Relaxed point defects in K2TeSe2 (Cmc21)

Each is one defect in a periodic cell, named by the atoms that it adds and removes. Nearby atoms may have rearranged, and its site needn't be the most stable one. Unless it was free, the lattice is the bulk crystal's, which may come from another functional.

One interstitial Se atom (K20Se21Te10, charge -1, atomic moments summing to 0.7 μB), loosely relaxed in r2SCAN+rVV10:
51
Lattice="0 -10.4219 0 -7.8043 0 7.6966 -11.7065 -5.211 -7.6966" pbc="T T T"
K -11.715 -11.318 -6.388
Te -11.799 -7.697 -5.458
K -11.702 -14.668 -4.859
K -8.151 -9.455 -4.719
Se -9.712 -12.179 -3.806
Se -13.727 -12.122 -3.79
Se -13.634 -6.848 -3.801
Se -9.771 -6.834 -3.723
Se -5.719 -12.189 -3.58
K -15.654 -14.833 -2.58
K -7.793 -4.402 -2.552
K -11.854 -9.662 -2.487
Te -15.735 -8.013 -1.71
Te -4.071 -2.748 -1.685
Te -7.781 -8.016 -1.61
Te -11.79 -13.323 -1.51
K -15.943 -11.569 -1.277
K -7.745 -11.444 -1.078
K -11.502 -6.203 -1.113
K -3.847 -6.188 -1.044
Se -17.534 -8.807 -0.03
Se -9.69 -8.785 -0.011
Se -5.824 -8.783 0.015
Se -1.89 -8.817 -0.005
Se -13.64 -8.252 -0.047
Se -13.671 -3.853 -0.025
Se -9.762 -3.553 0.022
Se -5.836 -3.601 0.042
Se -1.867 -3.552 0.218
Se -17.446 -13.975 0.287
Se -14.033 -10.421 0.814
K -7.891 -6.033 1.247
K -3.826 -0.858 1.219
K -11.186 -11.299 1.364
K -15.738 -6.148 1.367
Te -15.709 -13.034 2.175
Te -3.92 -7.587 2.221
Te -11.677 -7.516 2.283
Te -7.792 -2.36 2.259
K -11.733 -4.151 2.747
K -3.871 -4.195 2.743
K -7.748 -9.387 2.757
Se -5.912 -6.79 3.698
Se -5.837 -1.634 3.805
Se -13.594 -6.789 3.862
Se -9.672 -6.957 4.01
Se -9.615 -1.64 3.992
K -11.721 -9.575 5.089
K -7.888 -4.346 5.177
Te -7.866 -7.976 6.043
K -7.741 -0.998 6.699

K in place of one Te atom (K21Se20Te9, charge -1), relaxed in r2SCAN+rVV10:
50
Lattice="0 -10.4219 0 -7.8043 0 7.6966 -11.7065 -5.211 -7.6966" pbc="T T T"
K -11.645 -11.179 -6.478
Te -11.673 -7.41 -5.452
K -11.637 -14.45 -5.078
K -7.795 -9.436 -4.933
Se -13.706 -11.962 -3.96
Se -9.747 -11.877 -3.871
Se -5.878 -12.133 -3.773
Se -5.862 -6.873 -3.796
Se -9.774 -6.732 -3.779
Se -13.564 -6.645 -3.84
K -11.698 -9.398 -2.708
K -3.915 -9.666 -2.567
K -15.609 -14.743 -2.549
K -7.803 -4.339 -2.547
K -11.692 -13.025 -1.759
Te -7.85 -8.141 -1.574
Te -15.622 -8.008 -1.635
Te -3.856 -2.89 -1.581
K -15.594 -11.451 -1.061
K -7.811 -11.532 -1.068
K -3.902 -6.285 -1.077
K -11.739 -6.202 -0.872
Se -17.586 -13.97 -0.046
Se -13.62 -8.888 -0.025
Se -9.799 -8.914 -0.033
Se -17.499 -8.774 -0.009
Se -5.906 -8.844 0.018
Se -1.97 -8.831 0.002
Se -5.779 -3.668 -0.012
Se -1.919 -3.522 0.069
Se -13.766 -3.622 0.25
Se -9.607 -3.583 0.308
K -15.602 -6.057 1.278
K -7.816 -6.091 1.271
K -3.924 -0.828 1.29
K -11.74 -11.358 1.387
Te -15.532 -12.894 2.2
Te -3.983 -7.515 2.246
Te -7.839 -2.522 2.217
Te -11.762 -7.65 2.31
K -7.799 -9.474 2.789
K -11.709 -4.232 2.8
K -3.91 -4.109 2.782
Se -9.794 -6.902 3.876
Se -5.878 -6.797 3.869
Se -9.676 -1.664 3.894
Se -5.775 -1.577 3.967
K -7.806 -4.367 5.116
Te -7.863 -8.081 6.098
K -7.743 -1.034 6.584

K in place of one Se atom (K21Se19Te10, charge +1), loosely relaxed in r2SCAN+rVV10:
50
Lattice="0 -10.4219 0 -7.8043 0 7.6966 -11.7065 -5.211 -7.6966" pbc="T T T"
K -10.059 -4.531 -6.561
K -11.842 -11.101 -6.461
Te -11.787 -7.434 -5.467
K -7.875 -9.312 -4.913
K -12.312 -14.532 -4.447
Se -9.841 -12.16 -4.024
Se -9.787 -6.641 -3.985
Se -5.883 -12.012 -3.783
Se -13.704 -6.872 -3.789
Se -13.719 -11.791 -3.715
Se -5.734 -6.832 -3.709
K -15.775 -14.797 -2.641
K -11.637 -9.518 -2.639
K -7.807 -4.4 -2.591
Te -7.705 -8.097 -1.565
Te -15.682 -8.038 -1.609
Te -3.966 -2.89 -1.586
Te -11.753 -13.184 -1.464
K -7.86 -11.482 -1.083
K -15.732 -11.386 -1.053
K -11.649 -6.258 -1.086
K -3.737 -6.302 -1.041
Se -13.723 -8.82 -0.083
Se -13.742 -13.972 0.014
Se -9.688 -8.786 -0.031
Se -5.792 -8.819 0.01
Se -17.605 -8.597 0.036
Se -9.815 -3.601 0.01
Se -5.876 -3.629 -0.009
Se -2.011 -3.516 0.007
Se -1.437 -8.808 0.13
K -7.828 -6.048 1.238
K -3.864 -0.787 1.212
K -11.721 -11.107 1.283
K -15.034 -6.224 1.295
Te -7.851 -2.326 2.232
Te -15.519 -12.698 2.261
Te -11.678 -7.519 2.28
Te -3.779 -7.472 2.293
K -3.985 -4.094 2.747
K -7.784 -9.34 2.808
K -11.677 -4.155 2.795
Se -5.799 -6.812 3.764
Se -9.811 -1.614 3.775
Se -5.914 -1.59 3.797
Se -9.733 -6.931 3.85
K -7.809 -4.442 5.089
K -11.507 -9.528 5.16
Te -7.262 -8.018 6.187
K -8.007 -1.084 6.361

K in place of one Se atom (K21Se19Te10, charge +3), relaxed in r2SCAN+rVV10:
50
Lattice="0 -10.4219 0 -7.8043 0 7.6966 -11.7065 -5.211 -7.6966" pbc="T T T"
K -11.986 -10.998 -6.417
Te -11.668 -7.452 -5.499
K -7.866 -9.38 -4.857
K -11.972 -14.637 -4.567
Se -9.829 -12.167 -4.138
Se -13.605 -6.903 -3.851
Se -9.741 -6.761 -3.896
Se -13.674 -11.979 -3.807
Se -5.76 -6.916 -3.751
Se -5.83 -12.011 -3.72
K -15.385 -14.877 -2.749
K -11.616 -9.552 -2.638
K -3.868 -9.604 -2.504
K -7.827 -4.422 -2.538
Te -3.974 -2.897 -1.59
Te -11.743 -13.259 -1.476
Te -7.778 -8.1 -1.528
Te -15.64 -7.937 -1.532
K -7.856 -11.507 -1.061
K -15.276 -11.27 -1.053
K -11.597 -6.262 -1.106
K -3.944 -6.228 -0.975
Se -13.731 -14.059 0.029
Se -17.51 -8.751 0.041
Se -9.732 -8.828 0.007
Se -5.868 -3.595 0.034
Se -2.029 -3.498 0.014
Se -5.83 -8.785 0.054
Se -13.591 -8.669 0.098
Se -1.633 -8.72 0.082
Se -9.806 -3.59 0.058
K -17.729 -13.925 0.369
K -11.656 -11.234 1.305
K -7.7 -6.045 1.321
K -3.913 -0.833 1.254
K -15.334 -6.167 1.425
Te -11.835 -7.707 2.204
Te -15.409 -12.743 2.324
Te -3.916 -7.527 2.338
Te -7.786 -2.372 2.334
K -7.786 -9.455 2.603
K -11.765 -4.185 2.785
K -3.934 -4.121 2.799
Se -9.774 -1.656 3.836
Se -9.808 -6.779 3.923
Se -5.858 -1.603 3.954
Se -5.724 -6.951 4.126
K -7.764 -4.345 5.155
Te -8.219 -7.96 5.6
K -8.022 -1.105 6.481

K in place of one Se atom (K21Se19Te10, charge -1), loosely relaxed in r2SCAN+rVV10:
50
Lattice="0 -10.4219 0 -7.8043 0 7.6966 -11.7065 -5.211 -7.6966" pbc="T T T"
K -11.614 -11.302 -6.379
Te -11.813 -7.643 -5.489
K -7.895 -9.489 -4.885
K -11.819 -14.56 -4.586
Se -9.646 -6.686 -3.925
Se -13.71 -11.948 -3.781
Se -13.628 -6.781 -3.788
Se -9.821 -11.957 -3.643
Se -5.63 -6.797 -3.59
Se -5.714 -12.171 -3.513
K -15.618 -14.739 -2.708
K -7.793 -4.231 -2.656
K -11.748 -9.505 -2.587
Te -4.041 -2.606 -1.676
Te -7.785 -7.989 -1.645
Te -15.673 -7.936 -1.556
Te -11.775 -13.176 -1.545
K -15.779 -11.375 -1.09
K -11.632 -6.197 -1.108
K -7.761 -11.394 -1.031
K -3.65 -6.152 -1.001
Se -17.696 -8.639 -0.102
Se -13.811 -13.966 -0.011
Se -13.762 -8.734 0.015
Se -9.727 -8.743 -0.043
Se -5.821 -8.737 0.014
Se -9.838 -3.556 0.01
Se -5.78 -3.568 0.028
Se -1.393 -8.904 0.112
Se -1.812 -3.625 0.292
K -17.78 -5.197 0.514
K -7.834 -6.014 1.189
K -3.827 -0.777 1.242
K -11.987 -11.201 1.299
K -14.932 -6.094 1.51
Te -16.261 -12.924 2.007
Te -3.84 -7.501 2.216
Te -7.796 -2.341 2.195
Te -11.665 -7.498 2.279
K -7.76 -9.353 2.747
K -11.72 -4.123 2.792
K -3.9 -4.094 2.806
Se -9.857 -11.968 3.582
Se -5.816 -6.761 3.711
Se -9.682 -6.998 3.848
Se -5.925 -1.563 3.848
K -7.891 -4.477 5.084
K -11.604 -9.509 5.176
Te -7.312 -8.075 6.082
K -8.309 -1.198 6.276

K in place of one Se atom (K21Se19Te10, charge -3), loosely relaxed in r2SCAN+rVV10:
50
Lattice="0 -10.4219 0 -7.8043 0 7.6966 -11.7065 -5.211 -7.6966" pbc="T T T"
K -11.617 -11.317 -6.272
Te -11.894 -7.533 -5.582
K -7.895 -9.515 -4.895
K -12.064 -14.464 -4.561
Se -9.841 -6.429 -4.208
Se -13.678 -6.773 -3.771
Se -5.76 -6.866 -3.61
Se -9.701 -12.008 -3.508
Se -5.667 -12.055 -3.403
Se -13.474 -11.81 -3.413
K -15.649 -14.664 -2.65
K -7.779 -4.254 -2.656
K -11.55 -9.27 -2.571
K -3.837 -9.457 -2.441
Te -11.58 -12.639 -1.774
Te -8.013 -8.132 -1.659
Te -3.97 -2.648 -1.655
Te -15.733 -7.878 -1.617
K -15.73 -11.291 -1.116
K -11.537 -6.02 -1.07
K -3.716 -6.182 -1.016
K -7.738 -11.404 -0.922
Se -17.698 -8.641 -0.066
Se -13.768 -8.722 -0.022
Se -5.737 -3.598 0.035
Se -13.893 -13.897 0.069
Se -1.388 -8.895 0.067
Se -9.792 -8.82 0.144
Se -5.768 -8.51 0.144
Se -1.845 -3.806 0.204
Se -9.664 -3.565 0.206
K -17.862 -5.14 0.444
K -7.797 -6.106 1.167
K -12.002 -11.188 1.312
K -3.964 -0.831 1.33
K -15.015 -6.152 1.433
Te -15.881 -13.173 1.76
Te -3.87 -7.788 2.077
Te -7.884 -2.505 2.157
Te -11.745 -7.489 2.266
K -7.732 -9.398 2.804
K -3.828 -4.227 2.813
K -11.796 -4.11 2.782
Se -9.87 -12.005 3.589
Se -5.702 -6.809 3.707
Se -9.759 -6.984 3.846
Se -5.928 -1.556 3.988
K -7.848 -4.53 5.079
Te -7.292 -8.006 6.027
K -8.345 -1.268 6.304

Te in place of one K atom (K19Se20Te11, charge +1), relaxed in r2SCAN+rVV10:
50
Lattice="0 -10.4219 0 -7.8043 0 7.6966 -11.7065 -5.211 -7.6966" pbc="T T T"
K -11.464 -11.221 -6.433
Te -11.705 -7.396 -5.271
Te -12.561 -14.34 -5.203
K -7.77 -9.315 -4.9
Se -13.676 -12.258 -4.112
Se -5.836 -12.032 -3.808
Se -5.853 -6.763 -3.805
Se -9.669 -11.911 -3.728
Se -9.721 -6.787 -3.682
Se -13.663 -7.031 -3.645
K -15.541 -14.876 -2.651
K -7.809 -4.323 -2.575
K -11.687 -9.628 -2.534
Te -11.645 -13.316 -1.653
Te -7.897 -8.008 -1.594
Te -15.589 -8.19 -1.539
Te -3.875 -2.851 -1.512
K -3.924 -6.216 -1.095
K -15.544 -11.511 -0.997
K -7.757 -11.451 -1.024
K -11.729 -6.255 -1.025
Se -13.602 -14.018 -0.069
Se -17.484 -13.981 -0.025
Se -9.74 -8.798 0.037
Se -9.767 -3.563 -0.012
Se -5.816 -3.622 0.035
Se -1.802 -8.866 0.139
Se -17.531 -8.763 0.077
Se -13.653 -8.835 0.075
Se -5.875 -8.813 0.057
Se -1.921 -3.495 0.095
K -11.698 -11.29 1.243
K -15.601 -6.006 1.27
K -7.93 -5.999 1.285
K -3.85 -0.878 1.369
Te -4.313 -7.677 2.088
Te -11.734 -7.521 2.327
Te -7.8 -2.327 2.299
Te -15.62 -12.7 2.358
K -3.911 -4.211 2.725
K -7.856 -9.389 2.78
K -11.71 -4.125 2.789
Se -5.894 -6.761 3.893
Se -5.849 -1.691 3.885
Se -9.719 -1.573 3.889
Se -9.8 -6.874 3.959
K -11.748 -9.612 5.099
K -7.865 -4.33 5.159
Te -7.579 -8.024 6.047
K -7.702 -1.04 6.628

Te in place of one K atom (K19Se20Te11, charge +3), relaxed in r2SCAN+rVV10:
50
Lattice="0 -10.4219 0 -7.8043 0 7.6966 -11.7065 -5.211 -7.6966" pbc="T T T"
K -11.732 -11.334 -6.494
Te -11.725 -7.363 -5.539
K -7.694 -9.376 -4.973
Te -11.73 -14.51 -4.301
Se -13.577 -12.491 -3.968
Se -9.913 -12.48 -3.939
Se -13.539 -6.469 -3.872
Se -9.887 -6.441 -3.867
Se -6.043 -12.101 -3.824
K -11.702 -9.612 -2.677
K -15.771 -14.792 -2.614
K -7.657 -4.39 -2.559
Te -7.783 -8.03 -1.553
Te -15.648 -8.056 -1.521
Te -3.867 -2.842 -1.491
Te -11.738 -13.276 -1.316
K -3.857 -6.245 -1.179
K -15.622 -11.473 -1.094
K -7.765 -11.477 -0.994
K -11.689 -6.302 -1.015
Se -1.925 -8.861 -0.062
Se -13.644 -8.831 -0.072
Se -9.738 -8.841 -0.076
Se -17.602 -14.032 -0.005
Se -5.85 -8.774 0.011
Se -5.804 -3.598 0.042
Se -13.694 -14.043 0.089
Se -17.539 -8.784 0.074
Se -9.77 -3.547 0.077
Se -1.936 -3.506 0.121
K -15.625 -6.04 1.272
K -7.753 -6.016 1.297
K -3.905 -0.808 1.269
K -11.69 -11.109 1.449
Te -3.949 -7.626 2.03
Te -15.631 -12.881 2.145
Te -11.681 -7.523 2.281
Te -7.797 -2.356 2.359
K -7.803 -9.359 2.774
K -3.962 -4.156 2.757
K -11.703 -4.141 2.863
Se -5.674 -6.854 3.801
Se -13.624 -6.827 3.837
Se -9.733 -6.834 3.836
Se -9.72 -1.623 3.921
Se -5.855 -1.625 3.871
K -11.73 -9.617 5.087
K -7.807 -4.398 5.16
Te -7.816 -8.059 6.12
K -7.78 -1.02 6.575

Te in place of one K atom (K19Se20Te11, charge -1), relaxed in r2SCAN+rVV10:
50
Lattice="0 -10.4219 0 -7.8043 0 7.6966 -11.7065 -5.211 -7.6966" pbc="T T T"
K -11.567 -11.409 -6.393
Te -11.481 -7.587 -5.431
K -7.708 -9.394 -4.965
Te -13.042 -14.352 -4.117
Se -13.809 -11.677 -4.131
Se -13.389 -6.758 -3.853
Se -9.655 -12.063 -3.728
Se -9.627 -6.948 -3.741
K -11.64 -9.671 -2.598
K -15.931 -14.701 -2.502
K -7.927 -4.372 -2.537
Te -11.638 -13.616 -1.753
Te -7.798 -8.144 -1.597
Te -15.628 -7.982 -1.601
Te -3.812 -2.833 -1.534
K -3.883 -6.205 -1.204
K -15.518 -11.469 -1.093
K -7.696 -11.509 -1.047
K -11.642 -6.414 -0.995
Se -2.024 -8.723 -0.091
Se -5.806 -3.624 -0.063
Se -13.621 -8.885 0.006
Se -9.685 -8.928 0.003
Se -17.482 -8.845 -0.008
Se -13.559 -3.697 -0.038
Se -17.635 -13.914 0.071
Se -5.836 -8.801 0.051
Se -1.904 -3.533 0.098
Se -9.577 -3.471 0.341
K -11.69 -11.367 1.183
K -7.806 -6.067 1.249
K -15.652 -5.981 1.269
K -3.819 -0.716 1.358
Te -4.136 -7.308 2.061
Te -7.871 -2.46 2.223
Te -15.613 -12.756 2.304
Te -11.731 -7.617 2.265
K -4.03 -3.967 2.722
K -7.783 -9.441 2.807
K -11.682 -4.188 2.8
Se -13.618 -12.076 3.837
Se -9.761 -6.851 3.822
Se -13.645 -6.821 3.835
Se -5.899 -6.722 3.851
Se -9.695 -1.602 3.886
Se -5.778 -1.582 4.057
K -11.727 -9.622 5.075
K -7.825 -4.326 5.136
Te -7.843 -8.052 6.111
K -7.772 -0.99 6.708

Te in place of one K atom (K19Se20Te11, charge -3), loosely relaxed in r2SCAN+rVV10:
50
Lattice="0 -10.4219 0 -7.8043 0 7.6966 -11.7065 -5.211 -7.6966" pbc="T T T"
Te -11.589 -10.703 -6.314
Te -11.487 -7.191 -5.415
K -11.648 -14.177 -5.165
K -7.922 -9.326 -4.92
Se -5.969 -12.146 -3.894
Se -13.518 -6.746 -3.845
Se -13.793 -12.177 -3.656
Se -9.624 -6.512 -3.732
Se -9.631 -12.054 -3.393
K -11.796 -9.57 -2.871
K -15.53 -14.862 -2.608
K -7.67 -4.244 -2.517
Te -11.779 -13.35 -1.585
Te -7.828 -8.037 -1.606
Te -15.557 -7.927 -1.627
Te -3.93 -2.705 -1.568
K -15.729 -11.476 -1.055
K -11.721 -6.262 -1.1
K -3.78 -6.2 -1.043
K -7.612 -11.466 -0.931
Se -17.59 -14.237 -0.21
Se -2.021 -9.001 -0.101
Se -9.771 -8.844 -0.076
Se -13.646 -8.773 -0.003
Se -5.856 -8.749 0.027
Se -13.684 -13.997 0.091
Se -17.585 -9.166 0.116
Se -9.817 -3.572 0.063
Se -5.758 -3.629 0.112
Se -1.754 -3.967 0.285
K -11.78 -11.274 1.217
K -15.623 -6.017 1.238
K -7.821 -6.01 1.233
K -3.837 -0.897 1.311
Te -11.772 -7.556 2.194
Te -15.884 -12.656 2.3
Te -3.897 -7.604 2.272
Te -7.801 -2.394 2.332
K -7.823 -9.398 2.755
K -3.785 -4.192 2.87
K -11.703 -4.139 2.865
Se -9.768 -11.979 3.841
Se -9.798 -6.862 3.806
Se -5.886 -6.857 3.793
Se -13.648 -6.796 3.839
Se -5.83 -1.64 3.868
K -11.822 -9.618 5.049
K -7.81 -4.584 5.28
Te -7.876 -8.261 6.073
K -7.798 -1.275 6.607

Te in place of one K atom (K19Se20Te11, charge +2, atomic moments summing to 0.6 μB), relaxed in r2SCAN+rVV10:
50
Lattice="0 -10.4219 0 -7.8043 0 7.6966 -11.7065 -5.211 -7.6966" pbc="T T T"
K -11.721 -11.41 -6.475
Te -11.737 -7.467 -5.604
K -7.702 -9.365 -4.977
Te -11.715 -14.589 -4.232
Se -13.566 -12.503 -3.944
Se -9.909 -12.527 -3.891
Se -13.559 -6.548 -3.933
Se -9.889 -6.511 -3.921
Se -6.049 -12.081 -3.789
K -11.703 -9.619 -2.673
K -15.725 -14.799 -2.629
K -7.691 -4.396 -2.549
Te -7.804 -8.039 -1.579
Te -15.658 -8.068 -1.538
Te -3.874 -2.848 -1.5
Te -11.72 -13.188 -1.209
K -3.872 -6.246 -1.173
K -15.582 -11.475 -1.113
K -7.795 -11.47 -0.989
K -11.698 -6.252 -1.046
Se -13.641 -8.797 -0.068
Se -9.754 -8.824 -0.07
Se -1.941 -8.847 -0.093
Se -17.552 -13.998 -0.038
Se -5.869 -8.768 -0.004
Se -5.815 -3.591 0.047
Se -13.699 -14.016 0.145
Se -17.539 -8.857 0.055
Se -9.753 -3.57 0.148
Se -1.934 -3.594 0.083
K -15.651 -6.026 1.243
K -3.912 -0.791 1.243
K -7.75 -6.029 1.288
K -11.703 -11.063 1.487
Te -3.908 -7.601 2.048
Te -15.634 -12.854 2.144
Te -11.688 -7.493 2.27
Te -7.802 -2.31 2.343
K -7.79 -9.337 2.78
K -3.95 -4.146 2.751
K -11.709 -4.117 2.888
Se -13.64 -6.797 3.824
Se -9.743 -6.808 3.838
Se -5.666 -6.831 3.805
Se -9.712 -1.584 3.938
Se -5.846 -1.618 3.884
K -11.743 -9.602 5.08
K -7.789 -4.401 5.127
Te -7.805 -8.068 6.093
K -7.772 -1.013 6.596

Te in place of one K atom (K19Se20Te11, charge -2, atomic moments summing to 0.6 μB), loosely relaxed in r2SCAN+rVV10:
50
Lattice="0 -10.4219 0 -7.8043 0 7.6966 -11.7065 -5.211 -7.6966" pbc="T T T"
Te -11.628 -10.793 -6.443
Te -11.498 -7.324 -5.335
K -11.696 -14.253 -5.119
K -7.861 -9.319 -4.897
Se -5.97 -12.113 -3.867
Se -5.829 -6.781 -3.831
Se -13.516 -6.713 -3.848
Se -9.615 -6.527 -3.766
Se -13.763 -12.107 -3.713
Se -9.734 -11.953 -3.618
K -11.855 -9.572 -2.722
K -15.55 -14.841 -2.606
K -7.688 -4.251 -2.546
Te -11.757 -13.308 -1.585
Te -7.816 -8.052 -1.58
Te -15.565 -7.97 -1.614
Te -3.905 -2.788 -1.587
K -15.693 -11.484 -1.06
K -11.701 -6.247 -1.088
K -7.716 -11.474 -0.994
K -3.816 -6.24 -1.044
Se -17.583 -14.223 -0.131
Se -2.018 -8.99 -0.066
Se -9.774 -8.834 -0.058
Se -13.656 -8.767 0.027
Se -5.867 -8.803 0.015
Se -9.784 -3.555 0.026
Se -13.659 -14 0.064
Se -17.588 -9.162 0.099
Se -5.762 -3.629 0.083
Se -1.768 -3.962 0.279
K -11.773 -11.264 1.245
K -15.554 -6.022 1.233
K -7.804 -6.012 1.244
K -3.874 -0.905 1.281
Te -11.755 -7.536 2.228
Te -15.818 -12.665 2.272
Te -3.899 -7.582 2.28
Te -7.786 -2.366 2.316
K -7.823 -9.385 2.782
K -11.703 -4.134 2.839
K -3.835 -4.18 2.875
Se -9.786 -6.854 3.821
Se -5.872 -6.851 3.822
Se -9.739 -1.584 3.861
Se -5.837 -1.632 3.888
K -11.785 -9.631 5.06
K -7.83 -4.521 5.195
Te -7.857 -8.243 6.137
K -7.791 -1.248 6.65

Te in place of one Se atom (K20Se19Te11, charge -2), loosely relaxed in r2SCAN+rVV10:
50
Lattice="0 -10.4219 0 -7.8043 0 7.6966 -11.7065 -5.211 -7.6966" pbc="T T T"
K -11.732 -11.291 -6.393
Te -11.756 -7.589 -5.484
K -7.805 -9.437 -4.9
K -11.714 -14.611 -4.811
Se -13.655 -6.826 -3.854
Se -9.801 -6.832 -3.862
Se -9.691 -12.034 -3.804
Se -5.862 -6.789 -3.793
Se -13.553 -12.119 -3.705
Se -5.642 -11.957 -3.577
K -15.545 -14.791 -2.619
K -11.693 -9.574 -2.601
K -7.854 -4.41 -2.534
Te -15.681 -8.086 -1.643
Te -7.88 -8.099 -1.585
Te -3.915 -2.746 -1.597
Te -11.676 -13.224 -1.543
K -15.499 -11.445 -1.08
K -11.694 -6.225 -1.076
K -7.781 -11.472 -1.046
K -3.867 -6.195 -1.038
Se -13.722 -8.788 -0.056
Se -13.638 -14.046 -0.008
Se -17.569 -8.849 -0.025
Se -9.788 -8.823 0.034
Se -5.887 -8.675 0.046
Se -5.831 -3.589 -0.015
Se -1.994 -8.818 0.062
Se -1.918 -3.66 0.096
Te -17.395 -13.924 0.223
Se -9.647 -3.611 0.157
K -11.773 -11.222 1.311
K -15.52 -6.17 1.283
K -7.789 -6.077 1.281
K -3.93 -0.795 1.263
Te -11.803 -7.486 2.218
Te -15.536 -12.878 2.341
Te -3.923 -7.539 2.289
Te -7.81 -2.364 2.26
K -7.792 -9.361 2.808
K -3.928 -4.154 2.754
K -11.725 -4.118 2.802
Se -9.75 -11.984 3.817
Se -9.815 -6.91 3.852
Se -5.849 -6.775 3.888
Se -5.852 -1.528 3.888
K -11.681 -9.461 5.139
K -7.872 -4.392 5.114
Te -7.966 -8.02 6.076
K -7.852 -1.037 6.612

Te in place of one Se atom (K20Se19Te11, charge -4), relaxed in r2SCAN+rVV10:
50
Lattice="0 -10.4219 0 -7.8043 0 7.6966 -11.7065 -5.211 -7.6966" pbc="T T T"
K -11.783 -11.37 -6.381
Te -11.712 -7.725 -5.477
K -7.776 -9.474 -4.934
K -11.73 -14.66 -4.832
Se -13.622 -6.857 -3.889
Se -13.778 -12.231 -3.828
Se -9.658 -12.021 -3.843
Se -5.873 -6.789 -3.819
Se -9.741 -6.742 -3.777
Se -5.559 -12.099 -3.412
K -15.51 -14.7 -2.596
K -11.768 -9.68 -2.592
K -7.858 -4.259 -2.51
Te -11.74 -13.208 -1.701
Te -7.918 -8.039 -1.694
Te -15.636 -7.906 -1.616
Te -3.835 -2.589 -1.616
K -15.468 -11.388 -1.07
K -11.737 -6.218 -1.115
K -3.814 -6.135 -1.096
K -7.762 -11.426 -1.033
Se -5.946 -8.759 -0.093
Se -17.492 -8.824 0
Se -9.795 -8.8 -0.034
Se -13.574 -3.661 -0.002
Se -5.707 -3.568 -0.007
Te -17.566 -13.787 0.113
Se -13.62 -8.927 0.095
Se -2.066 -8.879 0.111
Se -1.795 -3.685 0.331
Se -9.516 -3.33 0.373
K -7.782 -6.053 1.211
K -11.734 -11.352 1.287
K -15.583 -6.061 1.299
K -4.064 -0.804 1.372
Te -11.846 -7.522 2.144
Te -15.585 -12.94 2.199
Te -4.088 -7.452 2.169
Te -7.759 -2.572 2.215
K -7.795 -9.449 2.733
K -11.716 -4.096 2.812
K -3.961 -4.132 2.85
Se -9.887 -6.683 3.675
Se -9.616 -1.609 3.839
Se -5.95 -6.795 3.883
Se -5.675 -1.533 4.269
K -11.599 -9.459 5.081
K -7.861 -4.403 5.199
Te -8.133 -8.214 5.973
K -7.862 -1.095 6.705

Te in place of one Se atom (K20Se19Te11, charge -1, atomic moments summing to 0.6 μB), loosely relaxed in r2SCAN+rVV10:
50
Lattice="0 -10.4219 0 -7.8043 0 7.6966 -11.7065 -5.211 -7.6966" pbc="T T T"
K -11.723 -11.269 -6.42
Te -11.729 -7.584 -5.45
K -7.792 -9.411 -4.888
K -11.732 -14.608 -4.824
Se -13.651 -12.066 -3.804
Se -9.711 -12.022 -3.801
Se -13.635 -6.828 -3.833
Se -9.775 -6.845 -3.818
Se -5.844 -6.792 -3.791
Se -5.72 -12.005 -3.635
K -15.545 -14.81 -2.624
K -11.699 -9.59 -2.596
K -7.818 -4.381 -2.559
Te -15.648 -8.097 -1.601
Te -7.843 -8.078 -1.561
Te -3.923 -2.78 -1.585
Te -11.68 -13.29 -1.535
K -15.511 -11.454 -1.066
K -7.78 -11.462 -1.051
K -11.692 -6.266 -1.072
K -3.874 -6.21 -1.05
Se -17.546 -8.849 0.001
Se -13.69 -8.79 -0.02
Se -9.759 -8.824 0.033
Se -1.994 -8.823 0.046
Se -5.878 -8.735 0.041
Se -13.634 -3.641 -0.001
Se -5.826 -3.593 0.014
Se -9.726 -3.576 0.072
Se -1.927 -3.603 0.088
Te -17.444 -13.964 0.172
K -11.748 -11.228 1.308
K -15.527 -6.157 1.301
K -7.797 -6.035 1.278
K -3.908 -0.822 1.264
Te -11.779 -7.498 2.242
Te -15.574 -12.826 2.328
Te -3.922 -7.512 2.29
Te -7.805 -2.313 2.279
K -7.796 -9.34 2.802
K -11.725 -4.123 2.806
K -3.901 -4.134 2.774
Se -9.742 -11.978 3.841
Se -9.812 -6.852 3.85
Se -5.841 -6.767 3.886
Se -5.865 -1.582 3.884
K -11.699 -9.506 5.128
K -7.849 -4.373 5.125
Te -7.961 -8.038 6.07
K -7.847 -1.052 6.627

Se in place of one K atom (K19Se21Te10, charge +1), loosely relaxed in r2SCAN+rVV10:
50
Lattice="0 -10.4219 0 -7.8043 0 7.6966 -11.7065 -5.211 -7.6966" pbc="T T T"
K -11.425 -11.261 -6.409
Se -12.68 -14.166 -5.342
Te -11.686 -7.501 -5.304
K -7.763 -9.344 -4.931
Se -13.649 -12.336 -4.158
Se -5.82 -12.044 -3.786
Se -5.868 -6.77 -3.813
Se -9.653 -11.942 -3.715
Se -13.638 -6.997 -3.71
Se -9.709 -6.83 -3.688
K -15.493 -14.871 -2.653
K -3.979 -9.599 -2.593
K -7.83 -4.328 -2.552
K -11.698 -9.655 -2.54
Te -7.978 -7.969 -1.659
Te -11.628 -13.323 -1.638
Te -15.567 -8.171 -1.571
Te -3.861 -2.849 -1.489
K -11.738 -6.245 -1.05
K -3.954 -6.209 -1.099
K -15.544 -11.496 -0.97
K -7.76 -11.431 -1.007
Se -13.595 -14.008 -0.05
Se -17.474 -13.981 -0.039
Se -17.51 -8.805 0.037
Se -9.765 -8.783 0.021
Se -5.811 -3.614 0.049
Se -9.76 -3.543 0.035
Se -13.638 -8.824 0.056
Se -5.908 -8.802 0.088
Se -1.796 -8.799 0.141
Se -1.9 -3.534 0.106
K -11.692 -11.287 1.26
K -15.608 -6.018 1.263
K -7.938 -6.017 1.272
K -3.807 -0.857 1.367
Te -4.387 -7.709 2.052
Te -11.747 -7.522 2.318
Te -7.792 -2.317 2.318
Te -15.595 -12.72 2.374
K -3.892 -4.231 2.727
K -7.892 -9.389 2.79
K -11.707 -4.128 2.805
Se -5.902 -6.774 3.903
Se -5.829 -1.674 3.893
Se -9.708 -1.567 3.918
Se -9.818 -6.874 3.967
K -7.869 -4.327 5.155
Te -7.566 -7.989 6.044
K -7.677 -1.028 6.666
